Relaxed structures: P4/nmm Ta2Se(001) on Fm-3m Ag(100)

4 cells of Ta2Se(001) on 5 of Ag(100), with [010] along [01-3]; the film is strained by −4.1% and −4.1% in the plane and +4.8% along its normal. The learned potential PET-MAD placed the film on the substrate, for up to three pairs of terminations. DFT then relaxed up to 6 Å on each side of the interface, with the rest of the substrate held and the rest of the film rigid, and the same atoms of each slab alone.

The interface (30 Ag, 16 Se and 32 Ta atoms), relaxed in r2SCAN+rVV10:
78
Lattice="2.8869 5.7737 0 -5.7737 2.8869 0 0 0 44.8" pbc="T T F"
Ag -1.446 1.445 7.046
Ag -4.333 4.332 7.046
Ag -1.446 4.332 7.046
Ag 1.441 4.332 7.046
Ag -1.446 7.219 7.046
Ag -2.889 2.887 9.054
Ag -0.002 2.887 9.054
Ag -2.889 5.774 9.054
Ag -0.002 5.774 9.054
Ag 2.885 5.774 9.054
Ag -1.443 1.445 11.1
Ag -4.33 4.332 11.1
Ag -1.443 4.332 11.1
Ag 1.444 4.332 11.1
Ag -1.443 7.219 11.1
Ag -5.771 2.886 13.126
Ag -2.883 2.891 13.127
Ag -0.001 2.887 13.126
Ag -2.888 5.777 13.127
Ag 0.001 5.776 13.124
Ag -1.434 1.443 15.158
Ag -4.329 4.33 15.169
Ag -1.45 4.336 15.159
Ag 1.442 4.324 15.158
Ag -1.44 7.226 15.159
Ag 0.001 5.776 17.126
Ag -0.001 0.002 17.167
Ag -2.887 2.886 17.173
Ag 0.002 2.891 17.168
Ag -2.883 5.772 17.174
Se -1.401 3.015 19.771
Se -4.285 4.464 19.775
Se 0.043 5.903 19.811
Se -2.844 7.35 19.772
Ta -0.674 0.855 21.138
Ta -3.567 2.301 21.132
Ta 0.766 3.735 21.139
Ta -2.127 5.181 21.133
Ta -1.401 3.018 22.828
Ta -4.287 4.461 22.83
Ta 0.043 5.905 22.831
Ta -2.843 7.348 22.828
Ta -0.678 0.853 24.421
Ta -3.565 2.296 24.421
Ta 0.765 3.74 24.421
Ta -2.122 5.183 24.421
Ta -1.4 3.019 26.112
Ta -4.287 4.463 26.112
Ta 0.043 5.906 26.112
Ta -2.844 7.349 26.112
Se -0.677 0.854 27.428
Se -3.564 2.297 27.428
Se 0.767 3.74 27.428
Se -2.12 5.184 27.428
Se -1.401 3.019 30.299
Se -4.287 4.462 30.299
Se 0.043 5.905 30.299
Se -2.844 7.349 30.299
Ta -0.678 0.853 31.614
Ta -3.565 2.296 31.614
Ta 0.765 3.74 31.614
Ta -2.122 5.183 31.614
Ta -1.4 3.018 33.306
Ta -4.286 4.462 33.306
Ta 0.044 5.905 33.306
Ta -2.843 7.348 33.306
Ta -0.678 0.852 34.878
Ta -3.565 2.296 34.878
Ta 0.765 3.739 34.878
Ta -2.122 5.183 34.878
Ta -1.402 3.019 36.547
Ta -4.288 4.462 36.547
Ta 0.042 5.906 36.547
Ta -2.845 7.349 36.547
Se -0.68 0.856 37.843
Se -3.567 2.299 37.843
Se 0.764 3.743 37.843
Se -2.123 5.186 37.843

The strained slab of P4/nmm Ta2Se(001) alone (16 Se and 32 Ta atoms), relaxed in r2SCAN+rVV10:
48
Lattice="2.8869 5.7737 0 -5.7737 2.8869 0 0 0 32" pbc="T T F"
Se -1.399 3.013 6.965
Se -4.286 4.456 6.965
Se 0.044 5.9 6.965
Se -2.843 7.343 6.965
Ta -0.678 0.848 8.293
Ta -3.565 2.291 8.293
Ta 0.766 3.735 8.293
Ta -2.121 5.178 8.293
Ta -1.399 3.013 9.963
Ta -4.286 4.456 9.963
Ta 0.044 5.9 9.963
Ta -2.843 7.343 9.963
Ta -0.677 0.848 11.558
Ta -3.564 2.291 11.558
Ta 0.766 3.735 11.558
Ta -2.121 5.178 11.558
Ta -1.399 3.014 13.249
Ta -4.286 4.457 13.249
Ta 0.044 5.901 13.249
Ta -2.842 7.344 13.249
Se -0.676 0.848 14.565
Se -3.562 2.292 14.565
Se 0.768 3.735 14.565
Se -2.119 5.179 14.565
Se -1.4 3.014 17.437
Se -4.286 4.457 17.437
Se 0.044 5.9 17.437
Se -2.843 7.344 17.437
Ta -0.677 0.848 18.751
Ta -3.564 2.291 18.751
Ta 0.766 3.735 18.751
Ta -2.121 5.178 18.751
Ta -1.398 3.013 20.443
Ta -4.285 4.456 20.443
Ta 0.045 5.9 20.443
Ta -2.842 7.343 20.443
Ta -0.677 0.847 22.015
Ta -3.564 2.291 22.015
Ta 0.766 3.734 22.015
Ta -2.121 5.177 22.015
Ta -1.401 3.014 23.684
Ta -4.287 4.457 23.684
Ta 0.043 5.901 23.684
Ta -2.844 7.344 23.684
Se -0.678 0.851 24.98
Se -3.565 2.294 24.98
Se 0.765 3.738 24.98
Se -2.122 5.181 24.98
